Relaxed surfaces of NaSbIn2Fe4O12 (P21/c)

Miller indices refer to the conventional cell with roughly a = 6.7 Å, b = 5.7 Å, c = 12.7 Å, beta = 105.3°. A slab's termination, or an adsorbate's site, needn't be the most stable one. Unless it was free, the lattice is the bulk crystal's, which may come from another functional.

A (010) slab (32 Fe, 16 In, 8 Na, 96 O and 8 Sb atoms), relaxed in r2SCAN+U:
160
Lattice="12.7446 0 0 3.6395 13.0092 0 0 0 25.4414" pbc="T T F"
O 12.812 4.921 7.525
O 9.357 6.269 7.478
O 14.631 11.426 7.525
O 11.177 12.773 7.478
O 12.019 2.258 7.552
O 8.296 2.939 7.552
O 13.839 8.763 7.552
O 10.116 9.444 7.552
Fe 10.142 2.48 7.839
Fe 11.097 5.713 7.802
Fe 11.962 8.984 7.839
Fe 12.917 12.218 7.802
Na 0.008 0.003 8.249
Na 1.828 6.508 8.249
O 4.433 2.331 8.323
O 6.253 8.835 8.323
In 6.727 1.661 8.487
Sb 13.362 3.324 8.525
O 4.642 5.723 8.537
In 8.547 8.166 8.487
Sb 15.182 9.828 8.525
O 6.462 12.227 8.537
O 9.851 0.82 8.608
In 8.065 4.805 8.562
O 11.671 7.324 8.608
In 9.884 11.31 8.562
O 10.439 4.16 8.769
O 12.258 10.665 8.769
Fe 3.591 0.767 9.125
Fe 5.41 7.272 9.125
O 5.474 0.104 9.183
O 1.451 1.672 9.184
Fe 4.292 4.038 9.16
O 2.19 4.336 9.159
O 7.294 6.609 9.183
O 3.271 8.177 9.184
Fe 6.112 10.543 9.16
O 4.01 10.841 9.159
O 6.413 3.615 9.565
O 8.233 10.119 9.565
O 12.585 3.564 10.323
O 14.405 10.069 10.323
O 7.948 1.603 10.413
O 9.767 8.107 10.413
O 11.693 0.257 10.503
O 13.513 6.761 10.503
Fe 9.832 0.815 10.565
O 8.706 4.397 10.644
Fe 11.651 7.319 10.565
O 10.525 10.902 10.644
Fe 10.623 4.091 10.674
Fe 12.442 10.596 10.674
O 3.514 0.81 11.126
O 4.16 4.049 11.091
O 5.334 7.314 11.126
O 5.979 10.553 11.091
In 0.459 1.567 11.241
In 2.279 8.072 11.241
In 1.471 4.89 11.258
In 3.291 11.395 11.258
Na 6.356 0.006 11.353
Sb 7.28 3.238 11.357
O 11.077 5.73 11.446
Na 8.176 6.51 11.353
Sb 9.1 9.743 11.357
O 12.897 12.234 11.446
O 10.351 2.403 11.514
O 12.171 8.907 11.514
Fe 3.934 2.409 12.038
Fe 4.778 5.68 12.015
O 2.92 6.227 12.015
Fe 5.753 8.914 12.038
Fe 6.598 12.184 12.015
O 4.739 12.731 12.015
O 5.907 2.102 12.194
O 7.727 8.606 12.194
O 1.885 2.938 12.274
O 6.612 4.876 12.282
O 3.705 9.443 12.274
O 8.432 11.38 12.282
O 12.28 2.102 13.247
O 8.257 2.938 13.167
O 12.984 4.876 13.16
O 14.099 8.606 13.247
O 10.077 9.443 13.167
O 14.804 11.38 13.16
Fe 10.306 2.409 13.403
Fe 11.15 5.68 13.426
O 9.292 6.227 13.426
Fe 12.126 8.914 13.403
Fe 12.97 12.184 13.426
O 11.112 12.731 13.426
O 3.979 2.403 13.927
O 5.799 8.907 13.927
O 4.705 5.73 13.995
O 6.524 12.234 13.995
Na 12.729 0.006 14.088
Sb 0.908 3.238 14.084
Na 14.548 6.51 14.088
Sb 2.727 9.743 14.085
In 6.832 1.567 14.2
In 7.843 4.89 14.183
In 8.651 8.072 14.2
In 9.663 11.395 14.183
O 9.887 0.81 14.315
O 10.532 4.049 14.35
O 11.706 7.314 14.315
O 12.352 10.553 14.35
Fe 4.25 4.091 14.768
O 2.333 4.397 14.798
Fe 6.07 10.596 14.768
O 4.153 10.902 14.798
O 5.321 0.257 14.938
Fe 3.459 0.815 14.876
O 7.141 6.761 14.938
Fe 5.279 7.319 14.876
O 1.575 1.603 15.028
O 3.395 8.107 15.028
O 6.213 3.564 15.119
O 8.032 10.069 15.119
O 12.786 3.615 15.876
O 14.605 10.119 15.876
O 11.846 0.104 16.259
Fe 9.963 0.768 16.316
O 7.824 1.672 16.258
Fe 10.664 4.038 16.282
O 8.562 4.336 16.283
O 13.666 6.609 16.259
Fe 11.783 7.272 16.316
O 9.643 8.177 16.258
Fe 12.484 10.543 16.282
O 10.382 10.841 16.283
O 4.066 4.16 16.673
O 5.886 10.665 16.673
O 3.479 0.82 16.834
O 5.298 7.324 16.834
Sb 6.99 3.323 16.916
In 1.692 4.805 16.88
O 11.015 5.722 16.905
Sb 8.81 9.828 16.916
In 3.512 11.31 16.88
O 12.834 12.227 16.905
In 13.1 1.661 16.955
In 14.919 8.166 16.955
O 10.805 2.331 17.118
O 12.625 8.835 17.118
Na 6.38 0.003 17.193
Na 8.2 6.508 17.192
Fe 3.77 2.48 17.603
Fe 4.725 5.713 17.639
Fe 5.589 8.984 17.603
Fe 6.544 12.218 17.639
O 5.647 2.258 17.89
O 1.924 2.939 17.889
O 6.439 4.921 17.916
O 7.467 8.763 17.89
O 3.744 9.444 17.889
O 8.259 11.426 17.916
O 2.985 6.269 17.964
O 4.804 12.773 17.964

A (001) slab (16 Fe, 8 In, 4 Na, 48 O and 4 Sb atoms), relaxed in r2SCAN+U with the first 32 atoms held:
80
Lattice="5.6547 0 0 0 13.5087 0 0 0 25.2499" pbc="T T F"
O 2.769 5.044 11.492
Fe 4.714 5.043 11.533
O 0.029 6.746 11.458
Fe 1.899 6.722 11.518
O 2.769 11.799 11.492
Fe 4.714 11.798 11.533
O 0.029 13.5 11.458
Fe 1.899 13.476 11.518
Fe 4.727 1.636 11.643
Fe 1.886 3.315 11.628
Fe 4.727 8.391 11.643
Fe 1.886 10.069 11.628
O 2.856 1.613 11.703
O 5.597 3.314 11.669
O 2.856 8.367 11.703
O 5.597 10.068 11.669
O 2.054 3.345 13.547
O 2.054 10.099 13.547
O 4.771 1.403 13.634
O 4.716 5.296 13.568
O 1.758 6.691 13.609
O 4.771 8.158 13.634
O 4.716 12.05 13.568
O 1.758 13.446 13.609
In 2.819 1.666 14.626
Na 0 3.321 14.649
Sb 0 6.698 14.649
In 2.819 8.42 14.626
Na 0 10.075 14.649
Sb 0 13.452 14.649
In 2.835 4.976 14.671
In 2.835 11.73 14.671
O 3.692 0.266 7.554
O 1.024 1.662 7.591
O 3.676 3.077 7.559
O 0.626 5.038 7.551
O 3.692 7.02 7.554
O 1.024 8.416 7.591
O 3.676 9.831 7.559
O 0.626 11.793 7.551
Na 2.811 5.038 8.308
Na 2.811 11.793 8.308
In 5.597 0.031 8.494
Sb 2.767 1.678 8.537
In 5.589 3.283 8.469
In 5.597 6.785 8.494
Sb 2.767 8.432 8.537
In 5.589 10.037 8.469
O 1.943 0.172 9.592
O 4.943 5.016 9.629
O 1.943 6.926 9.592
O 4.943 11.77 9.629
O 4.556 1.669 9.659
O 1.878 3.093 9.68
O 4.556 8.423 9.659
O 1.878 9.847 9.68
O 0.935 1.344 15.748
O 0.908 5.244 15.743
O 3.908 6.68 15.727
O 0.935 8.099 15.748
O 0.908 11.999 15.743
O 3.908 13.434 15.727
O 3.597 3.31 15.801
O 3.597 10.065 15.801
Fe 0.894 1.613 17.717
Fe 3.731 3.349 17.665
Fe 0.942 5.037 17.668
Fe 0.894 8.367 17.717
Fe 3.731 10.103 17.665
Fe 0.942 11.791 17.668
Fe 3.8 0.059 17.836
Fe 3.8 6.813 17.836
O 5.654 3.392 17.975
O 5.654 10.146 17.975
O 2.85 1.729 18.133
O 2.785 4.956 18.06
O 2.85 8.483 18.133
O 2.785 11.711 18.06
O 0.073 6.622 18.2
O 0.073 13.377 18.2
